Relaxed surfaces of BaGeAg2S4 (P3121)

Miller indices refer to the conventional cell with roughly a = 6.5 Å, c = 15.8 Å. A slab's termination, or an adsorbate's site, needn't be the most stable one. Unless it was free, the lattice is the bulk crystal's, which may come from another functional.

A (10-10) slab (12 Ag, 6 Ba, 6 Ge and 24 S atoms), relaxed in r2SCAN+rVV10 with the first 16 atoms held:
48
Lattice="6.4495 0 0 0 16.0291 0 0 0 27.5359" pbc="T T F"
S 1.915 0.116 12.37
Ge 4.128 0 12.54
Ag 4.723 11.813 12.456
S 2.672 10.571 12.806
Ag 3.758 4.216 13.013
Ba 4.674 8.015 13.485
S 4.838 1.817 13.581
S 4.674 14.212 13.675
S 1.45 7.16 13.861
S 1.614 3.526 13.955
Ba 1.449 13.358 14.05
Ag 0.533 1.127 14.523
S 5.897 10.802 14.729
Ge 0.904 5.343 14.996
Ag 1.499 9.559 15.08
S 5.14 5.227 15.166
S 4.563 7.162 8.139
S 5.154 3.661 8.268
Ba 1.349 7.777 8.301
S 2.625 10.542 9.083
Ag 4.383 1.714 9.305
Ge 4.254 5.345 9.354
S 2.052 5.061 9.602
Ag 4.56 9.307 9.811
S 4.909 15.779 10.483
S 0.02 12.293 10.794
Ge 1.451 10.614 10.93
Ag 0.758 14.569 10.946
S 0.154 8.779 10.998
Ba 0.421 2.775 11.118
S 5.13 5.486 11.425
Ag 1.309 6.337 11.548
Ag 4.534 15.035 15.988
S 1.906 15.886 16.111
Ba 3.646 2.568 16.418
S 3.379 12.593 16.538
Ag 3.983 6.803 16.59
Ge 4.676 10.758 16.605
S 3.245 9.079 16.742
S 1.684 5.594 17.053
Ag 1.335 12.066 17.725
S 5.277 0.282 17.934
Ag 1.158 3.629 18.231
Ge 1.029 16.027 18.182
S 5.85 10.83 18.453
Ba 4.573 13.595 19.234
S 1.929 1.682 19.268
S 1.339 14.21 19.396

A (10-12) slab (18 Ag, 9 Ba, 9 Ge and 36 S atoms), relaxed in r2SCAN+rVV10 with the first 34 atoms held:
72
Lattice="6.4495 0 0 0 19.5376 0 0 0 30.2228" pbc="T T F"
S 4.838 9.958 12.178
Ag 1.499 2.458 12.388
Ag 4.418 6.158 12.482
S 5.087 14.186 12.481
Ag 0.533 8.853 12.556
Ag 3.758 12.251 13.084
S 1.862 6.919 13.16
Ag 1.193 14.946 13.158
Ag 4.723 18.646 13.252
S 1.614 11.146 13.463
S 2.672 0.328 13.675
S 0.162 17.288 13.995
Ba 4.674 2.814 14.579
S 1.45 3.729 14.76
S 5.14 6.061 14.794
Ge 0.904 5.869 14.868
Ba 3.551 8.955 15.111
Ge 1.418 18.724 15.111
S 5.14 11.85 15.429
Ge 0.904 12.042 15.355
S 1.45 14.181 15.462
Ba 4.674 15.097 15.643
S 0.162 0.623 16.228
S 2.672 17.582 16.548
S 1.614 6.764 16.76
Ag 4.723 18.802 16.97
Ag 1.193 2.964 17.065
Ag 3.758 5.66 17.138
S 1.862 10.992 17.063
S 5.087 3.725 17.742
Ag 0.533 9.057 17.667
Ag 4.418 11.753 17.74
Ag 1.499 15.453 17.835
S 4.838 7.953 18.045
S 4.425 9.896 8.228
Ag 0.279 9.551 8.598
Ag 4.416 12.206 8.637
S 5.103 14.407 8.92
S 5.907 3.617 9.13
Ag 1.397 2.283 9.313
S 3.339 0.959 9.402
S 4.623 6.899 10.118
Ba 1.376 5.865 10.283
Ge 4.051 9.012 10.292
S 1.818 9.215 10.327
Ge 4.633 2.382 10.465
Ge 4.22 15.324 10.742
Ba 0.53 12.407 10.799
S 2 15.118 10.829
S 4.688 17.446 10.79
Ba 1.51 18.278 11.111
S 3.41 3.82 11.692
S 5.877 1.26 11.961
S 5.877 16.651 18.262
S 3.41 14.091 18.531
Ba 1.51 19.17 19.112
S 4.688 0.465 19.433
S 2 2.793 19.394
Ba 0.53 5.504 19.424
Ge 4.22 2.587 19.481
Ge 4.633 15.528 19.758
S 1.818 8.696 19.896
Ge 4.051 8.899 19.93
Ba 1.376 12.046 19.939
S 4.623 11.011 20.105
S 3.339 16.952 20.821
Ag 1.397 15.628 20.91
S 5.907 14.294 21.093
S 5.103 3.504 21.302
Ag 4.416 5.704 21.585
Ag 0.279 8.36 21.625
S 4.425 8.015 21.995

A (0001) slab (12 Ag, 6 Ba, 6 Ge and 24 S atoms), relaxed in r2SCAN+rVV10 with the first 22 atoms held:
48
Lattice="6.4495 0 0 0 11.1708 0 0 0 31.8291" pbc="T T F"
S 0.162 5.491 12.388
S 3.386 11.076 12.388
Ba 1.449 2.51 13.243
Ba 4.674 8.096 13.243
S 4.674 2.885 14.098
S 1.45 8.471 14.098
Ag 4.418 0.557 14.788
Ag 1.193 6.143 14.788
S 1.862 0.437 15.799
S 5.087 6.022 15.799
Ge 4.128 4.02 15.915
Ge 0.904 9.606 15.915
S 1.915 4.191 16.03
S 5.14 9.776 16.03
Ag 0.533 2.038 17.041
Ag 3.758 7.623 17.041
S 4.838 2.98 17.731
S 1.614 8.565 17.731
Ba 3.551 0 18.586
Ba 0.326 5.585 18.586
S 1.614 2.605 19.441
S 4.838 8.191 19.441
Ba 1.509 8.709 8.511
S 0.377 5.772 8.65
S 3.459 11.138 8.673
Ag 1.65 1.218 9.67
Ag 4.808 6.394 9.761
Ge 4.644 0.024 10.543
S 2.663 3.641 10.472
Ge 1.459 5.481 10.569
S 5.842 9.29 10.56
S 5.989 1.759 10.689
S 2.829 7.258 10.793
Ag 4.811 3.993 11.571
Ag 1.38 9.832 11.839
Ag 3.704 3.692 19.967
Ag 0.577 9.008 20.372
S 1.943 6.829 21.038
S 5.207 1.199 21.075
Ge 0.974 1.468 21.248
S 5.133 5.127 21.279
Ge 4.118 7.181 21.303
S 2.009 10.733 21.399
Ag 1.349 4.79 22.107
Ag 4.891 10.222 22.11
S 1.278 2.639 23.185
S 4.728 8.096 23.163
Ba 4.463 3.032 23.307

A (10-14) slab (24 Ag, 12 Ba, 12 Ge and 48 S atoms), relaxed in r2SCAN+rVV10 with the first 38 atoms held:
96
Lattice="6.4495 0 0 0 27.4969 0 0 0 29.5632" pbc="T T F"
S 2.672 3.246 12.18
S 4.838 18.055 12.329
Ag 0.533 19.222 12.341
S 1.862 21.248 12.417
Ba 4.674 25.591 12.446
Ag 4.418 9.14 12.998
Ge 1.418 1.691 13.154
Ba 0.326 15.44 13.154
Ag 4.418 21.739 13.309
Ba 4.674 5.288 13.861
S 1.862 9.632 13.89
Ag 0.533 11.657 13.966
S 4.838 12.824 13.978
S 2.672 0.136 14.127
S 1.45 6.091 14.337
S 1.915 18.063 14.418
Ge 4.128 18.269 14.412
Ag 1.499 25.196 14.631
S 0.162 2.673 14.685
Ag 4.723 1.145 14.932
S 3.386 23.668 14.878
S 5.14 8.278 15.146
Ge 0.904 8.072 15.151
S 4.674 20.25 15.226
S 5.897 26.205 15.436
S 1.614 13.517 15.585
Ag 3.758 14.684 15.597
S 5.087 16.709 15.673
Ba 1.449 21.053 15.702
Ag 1.193 4.602 16.254
Ba 3.551 10.901 16.41
Ge 4.642 24.65 16.41
Ag 1.193 17.201 16.565
Ba 1.449 0.75 17.117
S 5.087 5.093 17.146
Ag 3.758 7.119 17.222
S 1.614 8.286 17.234
S 5.897 23.095 17.383
S 1.89 27.346 7.886
S 3.358 5.282 8.34
Ge 3.924 0 8.503
S 4.68 1.976 8.555
Ag 1.417 6.564 8.724
S 5.929 7.878 8.999
S 1.618 22.331 9.017
S 5.004 25.756 9.146
Ag 3.337 24.007 9.21
Ba 1.478 2.767 9.281
Ge 4.624 6.304 9.832
Ag 1.15 26.194 9.909
Ag 1.178 14.838 10.163
Ba 3.347 19.825 10.163
S 1.478 17.348 10.402
S 5.074 14.296 10.662
Ba 1.389 9.798 10.817
S 5.86 4.718 10.87
Ag 3.526 16.144 10.867
S 4.65 10.665 11.033
S 5.121 22.571 11.117
Ge 0.89 22.729 11.057
Ag 4.755 2.319 11.247
S 3.384 7.218 11.451
S 0.16 0.717 11.606
Ag 1.471 5.711 11.697
S 1.894 12.861 11.688
Ge 4.129 12.655 11.854
S 1.442 24.742 11.864
S 4.666 1.599 17.699
Ge 0.904 13.686 17.709
S 5.118 13.48 17.875
Ag 4.696 20.63 17.866
S 3.385 25.624 17.957
S 0.159 19.123 18.113
Ag 1.53 24.022 18.316
S 1.897 3.77 18.446
Ge 4.114 3.612 18.507
S 1.426 15.676 18.53
Ag 0.301 10.197 18.696
Ba 4.613 16.543 18.746
S 2.635 21.623 18.693
S 1.849 12.044 18.901
S 4.702 8.993 19.162
Ba 0.123 6.516 19.4
Ag 4.403 11.503 19.4
Ag 4.375 0.147 19.654
Ge 1.4 20.037 19.731
Ba 4.703 23.574 20.282
S 1.779 0.585 20.417
Ag 0.112 2.334 20.353
S 4.843 4.01 20.546
S 2.705 18.463 20.564
Ag 4.641 19.777 20.839
S 1.455 24.365 21.008
Ge 0.699 26.341 21.06
S 0.133 21.059 21.223
S 5.115 26.492 21.677

A (01-14) slab (24 Ag, 12 Ba, 12 Ge and 48 S atoms), relaxed in r2SCAN+rVV10 with the first 38 atoms held:
96
Lattice="6.4495 0 0 0 27.4969 0 0 0 29.4974" pbc="T T F"
Ag 4.418 26.387 12.626
Ba 1.449 23.9 12.743
S 5.14 1.2 12.754
Ge 0.904 1.272 12.948
Ba 0.326 6.096 13.121
Ag 3.758 8.652 13.054
Ge 1.418 19.844 13.121
Ag 4.723 21.704 13.068
Ag 3.758 3.539 13.188
Ag 4.723 17.984 13.173
Ge 0.904 10.919 13.294
S 5.14 10.991 13.487
Ba 1.449 15.788 13.499
Ag 4.418 13.301 13.615
S 1.614 9.015 14.163
S 2.672 21.264 14.282
S 1.862 12.613 14.367
S 4.674 15.594 14.412
S 0.162 18.708 14.542
S 3.386 25.518 14.956
S 1.45 1.135 15.085
S 5.087 4.116 15.131
S 5.897 22.962 15.215
S 4.838 7.714 15.334
Ag 1.193 3.428 15.882
Ba 4.674 0.941 15.999
S 1.915 5.739 16.01
Ge 4.128 5.81 16.204
Ag 0.533 13.19 16.31
Ag 1.499 26.242 16.324
Ag 0.533 8.077 16.444
Ba 3.551 10.634 16.377
Ag 1.499 22.522 16.429
Ge 4.642 24.382 16.377
Ge 4.128 15.458 16.55
S 1.915 15.529 16.743
Ba 4.674 20.326 16.755
Ag 1.193 17.839 16.871
S 4.693 6.536 7.861
S 3.535 16.675 8.395
S 4.394 22.324 8.625
Ag 0.48 6.494 8.667
S 5.754 13.761 8.733
S 4.548 26.211 8.866
Ag 0.213 22.519 9.403
S 1.67 24.381 9.626
Ag 1.553 16.716 9.724
Ge 3.87 24.237 9.658
Ge 4.635 15.351 9.78
Ba 4.564 19.395 9.794
Ge 4.26 6.32 9.977
Ag 1.295 13.791 10.049
Ba 3.63 1.617 10.137
Ag 0.047 26.43 10.235
S 2.061 6.36 10.426
Ba 4.587 11.28 10.427
Ag 1.4 8.661 10.707
S 5.017 4.477 10.938
S 5.97 16.708 10.994
S 5.131 8.093 11.131
S 1.371 11.055 11.095
S 3.32 14.248 11.246
S 0.193 20.961 11.641
S 4.615 24.078 11.794
S 1.79 27.089 11.807
S 2.642 18.373 11.99
S 1.609 3.156 12.063
S 4.834 13.574 17.435
S 5.867 25.854 17.507
S 5.014 17.137 17.69
S 1.391 20.148 17.703
S 3.418 23.265 17.856
S 0.096 2.481 18.251
S 4.596 5.674 18.402
S 1.907 8.636 18.367
S 2.746 0.021 18.504
S 1.792 12.253 18.559
Ag 4.625 8.068 18.79
Ba 1.362 5.449 19.07
S 5.285 10.369 19.072
Ag 3.271 17.797 19.262
Ag 4.52 2.938 19.449
Ba 0.405 15.112 19.36
Ge 1.036 10.409 19.52
Ge 1.41 1.379 19.718
Ba 1.339 24.831 19.703
Ag 4.777 0.013 19.773
Ge 0.646 19.989 19.839
S 4.895 19.845 19.872
Ag 3.437 21.707 20.095
S 1.323 18.015 20.631
S 2.529 2.968 20.764
Ag 3.704 10.235 20.831
S 1.169 21.902 20.872
S 0.31 0.054 21.102
S 1.468 10.193 21.637

A (01-12) slab (18 Ag, 9 Ba, 9 Ge and 36 S atoms), relaxed in r2SCAN+rVV10:
72
Lattice="6.4495 0 0 0 19.5376 0 0 0 28.9187" pbc="T T F"
S 5.047 0.975 7.947
S 1.539 3.284 7.922
S 4.969 7.255 8.346
S 5.822 13.97 8.309
Ge 0.55 1.486 8.523
Ag 0.268 8.73 8.752
S 3.567 16.754 8.86
Ag 3.549 2.825 9.194
Ba 4.549 11.242 9.182
S 1.409 10.66 9.579
Ag 1.369 13.744 9.583
Ge 4.686 15.136 9.801
S 1.528 0.111 9.891
Ba 0.338 5.421 10.044
Ag 1.594 16.671 10.234
Ag 3.755 7.658 10.359
Ba 4.777 18.98 10.795
S 3.374 13.643 10.878
S 5.083 2.872 11.078
S 6.022 16.025 11.392
Ag 1.222 1.87 11.637
Ge 0.997 9.876 11.636
S 1.795 7.814 11.838
S 5.241 9.848 11.912
S 1.978 4.045 12.524
S 4.894 6.179 12.565
Ge 4.196 4.086 12.723
Ag 4.539 12.001 12.794
S 2.737 17.398 12.857
S 1.957 11.138 13.188
S 0.222 0.317 13.494
Ba 1.528 14.445 13.485
Ag 0.619 6.127 13.694
Ag 4.83 16.611 13.811
S 4.76 13.946 14.247
Ba 3.634 8.579 14.459
Ge 1.538 18.348 14.459
S 4.76 3.212 14.671
Ag 4.83 0.546 15.108
Ag 0.619 11.031 15.225
Ba 1.528 2.713 15.434
S 0.222 16.84 15.425
S 1.957 6.019 15.73
Ag 4.539 5.157 16.125
S 2.737 19.297 16.062
Ge 4.196 13.072 16.196
S 4.894 10.979 16.354
S 1.978 13.113 16.395
S 5.241 7.309 17.006
S 1.795 9.343 17.08
Ge 0.997 7.281 17.283
Ag 1.222 15.288 17.281
S 6.022 1.132 17.526
S 5.083 14.286 17.84
S 3.374 3.515 18.041
Ba 4.777 17.715 18.124
Ag 3.755 9.499 18.56
Ag 1.594 0.487 18.685
Ba 0.338 11.737 18.874
S 1.528 17.047 19.028
Ge 4.686 2.022 19.118
Ag 1.369 3.414 19.336
S 1.409 6.498 19.34
Ba 4.549 5.916 19.736
Ag 3.549 14.332 19.725
S 3.567 0.404 20.059
Ag 0.268 8.428 20.167
Ge 0.55 15.671 20.396
S 5.822 3.187 20.61
S 4.969 9.903 20.573
S 1.539 13.873 20.997
S 5.047 16.182 20.972
